Relaxed point defects in MgZr3N4 (I4/mmm)

Each is one defect in a periodic cell, named by the atoms that it adds and removes. Nearby atoms may have rearranged, and its site needn't be the most stable one. Unless it was free, the lattice is the bulk crystal's, which may come from another functional.

Fe in place of one Mg atom (FeMg9N40Zr30, net moment 3.6 μB), relaxed in PBEsol:
80
Lattice="-9.0066 4.5033 0 -4.5033 -9.0066 0 4.5033 0 9.0448" pbc="T T T"
N -9.003 -6.754 -0.001
Mg -8.988 -4.506 0
Mg -4.495 -4.487 0
N -4.5 -2.251 -0.001
N -9.005 -2.249 0
N -11.255 0.001 0.001
Mg -9.01 -0.013 0
N -6.75 0.003 0
Mg -4.515 0.007 0
N -9.004 2.212 -0.001
Fe 0.008 0.004 0.147
Zr -4.503 -6.757 2.246
Zr -11.262 -4.5 2.246
N -9.008 -4.505 2.237
N -4.497 -4.505 2.237
N -9.007 0.005 2.239
N -4.497 0.005 2.239
Zr -2.244 -0.001 2.246
Zr -9.001 2.257 2.245
N -6.75 -6.757 2.284
N -2.252 -6.755 2.282
Zr -6.747 -4.498 2.258
Zr -2.25 -4.501 2.258
Zr -8.999 -2.251 2.255
N -6.752 -2.25 2.29
Zr -4.504 -2.248 2.257
N -2.244 -2.249 2.285
Zr -6.753 -0.002 2.257
N 0.003 0.002 2.269
N -6.754 2.258 2.284
Zr -4.5 2.252 2.25
Mg -6.752 -6.755 4.522
N -4.501 -6.752 4.525
Mg -2.25 -6.756 4.523
N -11.253 -4.501 4.524
Zr -9.001 -4.502 4.511
N -6.754 -4.502 4.522
Zr -4.503 -4.5 4.522
N -2.248 -4.502 4.521
Mg -6.754 -2.25 4.525
N -4.5 -2.25 4.522
N 0.004 -2.252 4.524
N -9.005 -2.249 4.522
Mg -2.246 -2.249 4.521
Zr -9.003 0 4.522
N -6.751 0.002 4.523
Zr -4.501 0.002 4.523
N -2.251 0.002 4.523
Zr 0.004 0.002 4.52
Mg -6.751 2.256 4.523
N -4.5 2.254 4.521
Zr -4.501 -6.75 6.796
N -2.247 -6.756 6.758
Zr 0.001 -6.765 6.796
N -9.005 -4.501 6.786
Zr -6.762 -4.501 6.791
N -4.502 -4.505 6.808
Zr -2.246 -4.5 6.784
N 0.005 -4.503 6.806
N -6.755 -2.251 6.759
Zr -4.499 -2.252 6.786
N -2.249 -2.25 6.753
Zr 0.003 -2.25 6.792
Zr -6.751 0.002 6.789
N -4.502 0.005 6.807
Zr -2.254 0 6.79
N 0.006 0.004 6.797
Zr 2.269 0.001 6.798
N -6.749 2.255 6.758
Zr -4.499 2.265 6.798
N -2.25 2.257 6.757
Zr -2.224 -6.776 9.043
N 0.004 -6.711 9.042
N -6.71 -4.501 9.042
N -2.25 -4.502 9.044
Zr -6.776 -2.275 9.043
Zr -2.249 -2.25 9.042
Zr 2.279 -2.226 9.043
N 2.211 0.002 9.043
Zr -2.274 2.277 9.043
